Relaxed structures from a DFT study of Al on Si's site at the C core of the Lomer edge dislocation in SiC (F-43m)

They can include metastable forms and reference structures, such as a clean host or a free molecule. Learned potentials proposed many of the starting structures, and made any amorphous part.

Carriers that the clean core traps (280 C and 280 Si atoms, charge -2), relaxed in r2SCAN:
560
Lattice="15.3561 -15.482 -1.5404 15.3562 15.482 1.5401 0 0 12.3218" pbc="T T T"
Si 15.315 -13.819 0
C 13.917 -12.651 0.001
C 16.97 -12.725 0.001
Si 15.751 -9.396 0.001
Si 18.832 -9.443 0.001
Si 12.739 -9.319 0
Si 9.728 -9.208 0
C 20.433 -8.355 0.001
C 14.278 -8.265 0
C 17.316 -8.306 0.001
C 8.186 -8.196 0
C 11.27 -8.208 0
Si 6.649 -5.161 0
Si 9.728 -5.16 0
Si 12.739 -5.07 0
Si 15.738 -4.989 0.001
Si 18.825 -4.952 0.001
Si 21.966 -4.887 0.001
Si 25.116 -4.886 0
C 8.188 -4.177 0
C 5.177 -4.059 0.001
C 11.199 -4.059 0
C 14.168 -3.907 0
C 17.219 -3.861 0.001
C 20.342 -3.794 0.001
C 26.745 -3.791 -0.001
C 23.542 -3.695 0
Si 7.04 -1.037 0
Si 9.341 -1.037 0
Si 4.179 -0.675 0.001
Si 12.204 -0.675 0
Si 1.125 -0.582 0
Si 15.255 -0.584 0
Si 18.356 -0.521 0.001
Si 28.731 -0.517 0
Si 21.549 -0.373 0.001
Si 25.533 -0.37 0
C 15.068 -14.905 1.541
Si 14.076 -11.564 1.541
Si 17.126 -11.63 1.541
C 18.761 -10.562 1.542
C 15.665 -10.49 1.541
C 12.677 -10.375 1.54
Si 8.187 -7.183 1.54
Si 11.274 -7.186 1.54
Si 14.29 -7.194 1.541
Si 17.329 -7.191 1.541
Si 20.437 -7.201 1.541
Si 23.542 -7.206 1.54
C 6.64 -6.176 1.541
C 9.734 -6.176 1.54
C 12.779 -6.119 1.54
C 15.79 -6.083 1.541
C 18.869 -6.077 1.541
C 21.989 -6.039 1.541
Si 8.19 -3.173 1.54
Si 5.251 -3.015 1.541
Si 11.129 -3.014 1.54
Si 14.046 -2.819 1.541
Si 17.1 -2.756 1.541
Si 20.255 -2.665 1.542
Si 26.827 -2.666 1.54
Si 23.538 -2.537 1.541
C 6.772 -2.049 1.54
C 9.605 -2.049 1.54
C 3.93 -1.758 1.541
C 12.45 -1.759 1.54
C 15.471 -1.671 1.54
C 18.566 -1.614 1.541
C 28.526 -1.611 1.54
C 21.775 -1.483 1.541
C 25.313 -1.48 1.54
Si 6.239 1.437 1.541
Si 10.145 1.435 1.539
Si 3.05 1.599 1.541
Si 13.328 1.598 1.539
Si 16.414 1.661 1.54
Si 19.432 1.757 1.541
Si 27.65 1.758 1.54
Si 22.251 2.082 1.541
Si 24.831 2.083 1.54
C 8.185 2.409 1.54
C 4.781 2.654 1.542
C 11.596 2.656 1.538
C 14.762 2.759 1.538
C 17.813 2.831 1.539
C 20.699 3.047 1.541
C 26.386 3.048 1.54
C 23.542 3.32 1.541
Si 6.623 5.944 1.541
Si 9.751 5.942 1.539
Si 12.898 6.038 1.539
Si 15.978 6.084 1.539
Si 18.989 6.161 1.54
Si 21.999 6.273 1.541
C 8.187 7.109 1.54
C 11.297 7.129 1.539
C 14.414 7.179 1.539
C 17.452 7.218 1.54
C 20.458 7.274 1.541
Si 18.994 10.41 1.54
Si 12.905 10.531 1.54
Si 15.995 10.493 1.54
C 14.514 11.623 1.54
C 17.565 11.576 1.54
Si 15.315 -13.819 3.081
C 13.917 -12.651 3.081
C 16.97 -12.725 3.081
Si 15.751 -9.396 3.081
Si 18.832 -9.443 3.082
Si 12.739 -9.319 3.081
Si 9.728 -9.208 3.081
C 20.433 -8.355 3.081
C 14.278 -8.265 3.081
C 17.316 -8.306 3.082
C 8.186 -8.195 3.081
C 11.27 -8.208 3.081
Si 6.649 -5.161 3.081
Si 9.728 -5.16 3.08
Si 12.739 -5.07 3.081
Si 15.738 -4.989 3.081
Si 18.825 -4.952 3.082
Si 21.966 -4.887 3.081
Si 25.116 -4.886 3.08
C 8.188 -4.177 3.08
C 5.177 -4.059 3.081
C 11.199 -4.059 3.08
C 14.168 -3.907 3.081
C 17.219 -3.861 3.081
C 20.342 -3.793 3.082
C 26.745 -3.791 3.08
C 23.542 -3.695 3.081
Si 7.04 -1.037 3.08
Si 9.341 -1.037 3.08
Si 4.179 -0.675 3.081
Si 12.204 -0.675 3.08
Si 1.125 -0.582 3.081
Si 15.254 -0.584 3.081
Si 18.356 -0.521 3.081
Si 28.731 -0.517 3.08
Si 21.549 -0.373 3.081
Si 25.533 -0.37 3.081
C 5.898 0.377 3.081
C 10.481 0.376 3.079
C 2.799 0.515 3.082
C 13.58 0.516 3.079
C 16.666 0.577 3.08
C 19.759 0.673 3.08
C 27.328 0.675 3.081
C 22.723 1.066 3.081
C 24.362 1.068 3.081
Si 8.188 3.581 3.08
Si 4.91 3.763 3.082
Si 11.466 3.764 3.078
Si 14.604 3.851 3.079
Si 17.652 3.915 3.08
Si 20.604 4.096 3.081
Si 26.478 4.099 3.08
Si 23.541 4.285 3.081
C 6.595 4.782 3.081
C 9.777 4.782 3.079
C 12.969 4.922 3.078
C 16.064 4.994 3.079
C 19.051 5.107 3.081
C 22.011 5.268 3.081
C 25.072 5.269 3.081
Si 11.292 8.28 3.08
Si 14.401 8.29 3.079
Si 17.44 8.286 3.08
Si 20.456 8.295 3.081
C 9.741 9.445 3.08
C 12.861 9.408 3.08
C 15.941 9.401 3.08
C 18.952 9.364 3.081
Si 14.632 12.725 3.08
Si 17.689 12.662 3.081
C 16.266 13.813 3.081
C 15.067 -14.905 4.621
Si 14.076 -11.564 4.621
Si 17.126 -11.63 4.622
C 18.761 -10.562 4.622
C 15.665 -10.49 4.622
C 12.677 -10.375 4.621
Si 8.187 -7.183 4.621
Si 11.274 -7.186 4.621
Si 14.29 -7.194 4.621
Si 17.329 -7.191 4.622
Si 20.437 -7.201 4.622
Si 23.542 -7.206 4.621
C 6.64 -6.176 4.621
C 9.734 -6.176 4.621
C 12.779 -6.119 4.621
C 15.79 -6.083 4.622
C 18.869 -6.077 4.622
C 21.989 -6.039 4.621
Si 8.19 -3.173 4.621
Si 5.251 -3.015 4.621
Si 11.129 -3.014 4.62
Si 14.046 -2.819 4.621
Si 17.1 -2.756 4.622
Si 20.255 -2.665 4.622
Si 26.827 -2.666 4.62
Si 23.538 -2.537 4.621
C 6.772 -2.049 4.621
C 9.605 -2.049 4.62
C 3.93 -1.758 4.621
C 12.45 -1.759 4.62
C 15.471 -1.671 4.621
C 18.566 -1.614 4.621
C 28.526 -1.611 4.621
C 21.775 -1.483 4.622
C 25.313 -1.48 4.621
Si 6.239 1.437 4.621
Si 10.145 1.435 4.62
Si 3.05 1.599 4.622
Si 13.328 1.598 4.619
Si 16.414 1.661 4.62
Si 19.432 1.757 4.621
Si 27.65 1.758 4.621
Si 22.251 2.082 4.621
Si 24.831 2.083 4.621
C 8.185 2.409 4.62
C 4.781 2.654 4.622
C 11.596 2.656 4.618
C 14.762 2.759 4.619
C 17.813 2.831 4.62
C 20.699 3.047 4.621
C 26.385 3.048 4.621
C 23.542 3.32 4.621
Si 6.623 5.944 4.621
Si 9.751 5.942 4.62
Si 12.898 6.038 4.619
Si 15.978 6.084 4.62
Si 18.989 6.161 4.621
Si 21.999 6.273 4.621
C 8.187 7.109 4.62
C 11.297 7.129 4.619
C 14.414 7.179 4.619
C 17.452 7.218 4.62
C 20.458 7.274 4.621
Si 18.994 10.411 4.621
Si 12.905 10.531 4.62
Si 15.995 10.493 4.62
C 14.514 11.623 4.621
C 17.565 11.576 4.621
Si 15.315 -13.819 6.161
C 13.917 -12.651 6.161
C 16.97 -12.725 6.162
Si 15.751 -9.397 6.162
Si 18.832 -9.443 6.162
Si 12.739 -9.319 6.161
Si 9.728 -9.208 6.161
C 20.433 -8.355 6.162
C 14.278 -8.265 6.161
C 17.316 -8.306 6.162
C 8.186 -8.196 6.161
C 11.27 -8.208 6.161
Si 6.649 -5.161 6.161
Si 9.728 -5.16 6.161
Si 12.739 -5.07 6.161
Si 15.738 -4.989 6.162
Si 18.825 -4.952 6.162
Si 21.966 -4.887 6.162
Si 25.116 -4.886 6.161
C 8.188 -4.177 6.161
C 5.177 -4.059 6.162
C 11.199 -4.059 6.161
C 14.168 -3.907 6.161
C 17.219 -3.861 6.162
C 20.342 -3.794 6.162
C 26.745 -3.791 6.16
C 23.542 -3.695 6.161
Si 7.04 -1.037 6.161
Si 9.341 -1.037 6.16
Si 4.179 -0.675 6.162
Si 12.204 -0.675 6.16
Si 1.125 -0.582 6.161
Si 15.255 -0.584 6.161
Si 18.356 -0.521 6.162
Si 28.731 -0.517 6.161
Si 21.549 -0.373 6.162
Si 25.533 -0.37 6.161
C 5.898 0.377 6.162
C 10.481 0.376 6.16
C 2.799 0.515 6.162
C 13.58 0.516 6.159
C 16.666 0.577 6.16
C 19.759 0.673 6.161
C 27.328 0.675 6.161
C 22.723 1.066 6.162
C 24.362 1.068 6.161
Si 8.188 3.581 6.16
Si 4.91 3.763 6.162
Si 11.466 3.764 6.159
Si 14.604 3.851 6.159
Si 17.652 3.915 6.16
Si 20.604 4.096 6.162
Si 26.478 4.099 6.161
Si 23.541 4.285 6.161
C 6.595 4.782 6.162
C 9.777 4.782 6.16
C 12.969 4.922 6.159
C 16.064 4.994 6.159
C 19.051 5.107 6.161
C 22.011 5.268 6.162
C 25.072 5.269 6.161
Si 11.292 8.28 6.16
Si 14.401 8.29 6.16
Si 17.44 8.286 6.161
Si 20.456 8.295 6.161
C 9.741 9.445 6.16
C 12.861 9.408 6.16
C 15.941 9.401 6.16
C 18.952 9.364 6.161
Si 14.632 12.725 6.161
Si 17.689 12.662 6.161
C 16.266 13.813 6.161
C 15.068 -14.905 7.702
Si 14.076 -11.564 7.702
Si 17.126 -11.63 7.702
C 18.761 -10.562 7.703
C 15.665 -10.49 7.702
C 12.677 -10.375 7.701
Si 8.187 -7.183 7.701
Si 11.274 -7.186 7.701
Si 14.29 -7.194 7.702
Si 17.329 -7.191 7.702
Si 20.437 -7.201 7.702
Si 23.542 -7.206 7.701
C 6.64 -6.176 7.702
C 9.734 -6.176 7.701
C 12.779 -6.119 7.701
C 15.79 -6.083 7.702
C 18.869 -6.077 7.702
C 21.989 -6.039 7.702
Si 8.189 -3.173 7.701
Si 5.251 -3.015 7.702
Si 11.129 -3.014 7.701
Si 14.046 -2.819 7.702
Si 17.1 -2.756 7.702
Si 20.255 -2.665 7.703
Si 26.827 -2.666 7.701
Si 23.538 -2.536 7.702
C 6.772 -2.049 7.701
C 9.605 -2.049 7.701
C 3.93 -1.758 7.702
C 12.45 -1.759 7.701
C 15.471 -1.671 7.701
C 18.566 -1.614 7.702
C 28.526 -1.611 7.701
C 21.775 -1.483 7.702
C 25.313 -1.48 7.701
Si 6.239 1.437 7.702
Si 10.145 1.435 7.7
Si 3.05 1.599 7.702
Si 13.328 1.598 7.7
Si 16.414 1.661 7.701
Si 19.432 1.757 7.701
Si 27.65 1.758 7.701
Si 22.251 2.082 7.702
Si 24.831 2.084 7.701
C 8.185 2.409 7.701
C 4.781 2.654 7.702
C 11.596 2.656 7.699
C 14.762 2.759 7.699
C 17.813 2.831 7.7
C 20.699 3.047 7.702
C 26.386 3.048 7.701
C 23.542 3.32 7.702
Si 6.623 5.944 7.702
Si 9.751 5.942 7.7
Si 12.898 6.038 7.699
Si 15.978 6.084 7.7
Si 18.989 6.161 7.701
Si 21.999 6.273 7.702
C 8.187 7.109 7.701
C 11.297 7.129 7.7
C 14.414 7.179 7.7
C 17.452 7.218 7.701
C 20.458 7.274 7.702
Si 18.994 10.411 7.702
Si 12.905 10.531 7.701
Si 15.995 10.493 7.701
C 14.514 11.623 7.701
C 17.565 11.576 7.701
Si 15.315 -13.819 9.242
C 13.917 -12.651 9.242
C 16.97 -12.725 9.242
Si 15.751 -9.397 9.242
Si 18.832 -9.443 9.243
Si 12.739 -9.319 9.242
Si 9.728 -9.208 9.242
C 20.433 -8.355 9.242
C 14.278 -8.265 9.242
C 17.316 -8.306 9.242
C 8.186 -8.196 9.242
C 11.27 -8.208 9.241
Si 6.649 -5.161 9.242
Si 9.728 -5.16 9.241
Si 12.739 -5.07 9.241
Si 15.738 -4.989 9.242
Si 18.825 -4.952 9.243
Si 21.966 -4.887 9.242
Si 25.116 -4.886 9.241
C 8.188 -4.177 9.241
C 5.177 -4.059 9.242
C 11.199 -4.059 9.241
C 14.168 -3.907 9.242
C 17.219 -3.861 9.242
C 20.342 -3.793 9.242
C 26.745 -3.791 9.241
C 23.542 -3.695 9.242
Si 7.04 -1.037 9.241
Si 9.341 -1.037 9.241
Si 4.179 -0.675 9.242
Si 12.204 -0.675 9.241
Si 1.125 -0.582 9.242
Si 15.255 -0.584 9.241
Si 18.356 -0.521 9.242
Si 28.731 -0.517 9.241
Si 21.549 -0.373 9.242
Si 25.533 -0.37 9.241
C 5.898 0.377 9.242
C 10.481 0.376 9.24
C 2.799 0.515 9.243
C 13.58 0.516 9.239
C 16.666 0.577 9.241
C 19.759 0.673 9.241
C 27.328 0.675 9.242
C 22.723 1.066 9.242
C 24.362 1.068 9.242
Si 8.188 3.581 9.241
Si 4.91 3.763 9.243
Si 11.466 3.764 9.239
Si 14.604 3.851 9.24
Si 17.652 3.915 9.241
Si 20.604 4.096 9.242
Si 26.478 4.099 9.241
Si 23.541 4.285 9.242
C 6.595 4.782 9.242
C 9.777 4.782 9.24
C 12.969 4.922 9.239
C 16.064 4.994 9.24
C 19.051 5.107 9.242
C 22.011 5.268 9.242
C 25.072 5.269 9.242
Si 11.292 8.28 9.24
Si 14.401 8.29 9.24
Si 17.44 8.286 9.241
Si 20.456 8.295 9.242
C 9.741 9.445 9.241
C 12.861 9.408 9.24
C 15.941 9.401 9.241
C 18.952 9.364 9.242
Si 14.632 12.725 9.241
Si 17.689 12.662 9.241
C 16.266 13.813 9.241
C 15.068 -14.905 10.782
Si 14.076 -11.564 10.782
Si 17.126 -11.63 10.783
C 18.761 -10.562 10.783
C 15.665 -10.49 10.783
C 12.677 -10.375 10.782
Si 8.187 -7.183 10.782
Si 11.274 -7.186 10.782
Si 14.29 -7.194 10.782
Si 17.329 -7.191 10.783
Si 20.437 -7.201 10.783
Si 23.542 -7.206 10.782
C 6.64 -6.176 10.782
C 9.734 -6.176 10.782
C 12.779 -6.119 10.782
C 15.79 -6.083 10.782
C 18.869 -6.077 10.783
C 21.989 -6.039 10.782
Si 8.189 -3.173 10.782
Si 5.251 -3.015 10.782
Si 11.129 -3.014 10.781
Si 14.046 -2.819 10.782
Si 17.1 -2.756 10.783
Si 20.255 -2.665 10.783
Si 26.827 -2.666 10.781
Si 23.538 -2.536 10.782
C 6.772 -2.049 10.782
C 9.605 -2.049 10.781
C 3.93 -1.758 10.782
C 12.45 -1.759 10.781
C 15.471 -1.671 10.782
C 18.566 -1.614 10.782
C 28.526 -1.611 10.781
C 21.775 -1.483 10.783
C 25.313 -1.48 10.782
Si 6.239 1.437 10.782
Si 10.145 1.435 10.781
Si 3.05 1.599 10.783
Si 13.328 1.598 10.78
Si 16.414 1.661 10.781
Si 19.432 1.757 10.782
Si 27.65 1.758 10.782
Si 22.251 2.082 10.782
Si 24.831 2.083 10.782
C 8.185 2.409 10.781
C 4.781 2.654 10.783
C 11.596 2.656 10.779
C 14.762 2.759 10.78
C 17.813 2.831 10.781
C 20.699 3.047 10.782
C 26.386 3.048 10.781
C 23.542 3.321 10.782
Si 6.623 5.944 10.782
Si 9.751 5.942 10.781
Si 12.898 6.038 10.78
Si 15.978 6.084 10.781
Si 18.989 6.161 10.782
Si 21.999 6.273 10.782
C 8.187 7.109 10.781
C 11.297 7.129 10.78
C 14.414 7.179 10.78
C 17.452 7.218 10.781
C 20.458 7.274 10.782
Si 18.994 10.411 10.782
Si 12.905 10.531 10.781
Si 15.995 10.493 10.781
C 14.514 11.623 10.781
C 17.565 11.576 10.782
C 5.898 0.377 12.323
C 10.481 0.376 12.321
C 2.799 0.515 12.323
C 13.58 0.516 12.32
C 16.666 0.577 12.321
C 19.759 0.673 12.322
C 27.328 0.675 12.322
C 22.723 1.066 12.323
C 24.362 1.068 12.322
Si 8.188 3.581 12.321
Si 4.91 3.763 12.323
Si 11.466 3.764 12.32
Si 14.604 3.851 12.32
Si 17.652 3.915 12.321
Si 20.604 4.096 12.323
Si 26.478 4.099 12.322
Si 23.541 4.285 12.322
C 6.595 4.782 12.322
C 9.777 4.782 12.321
C 12.969 4.922 12.32
C 16.064 4.994 12.32
C 19.051 5.107 12.322
C 22.011 5.268 12.322
C 25.072 5.269 12.322
Si 11.292 8.28 12.321
Si 14.401 8.29 12.321
Si 17.44 8.286 12.322
Si 20.456 8.295 12.322
C 9.741 9.445 12.321
C 12.861 9.408 12.321
C 15.941 9.401 12.321
C 18.952 9.364 12.322
Si 14.632 12.725 12.322
Si 17.689 12.662 12.322
C 16.266 13.813 12.322
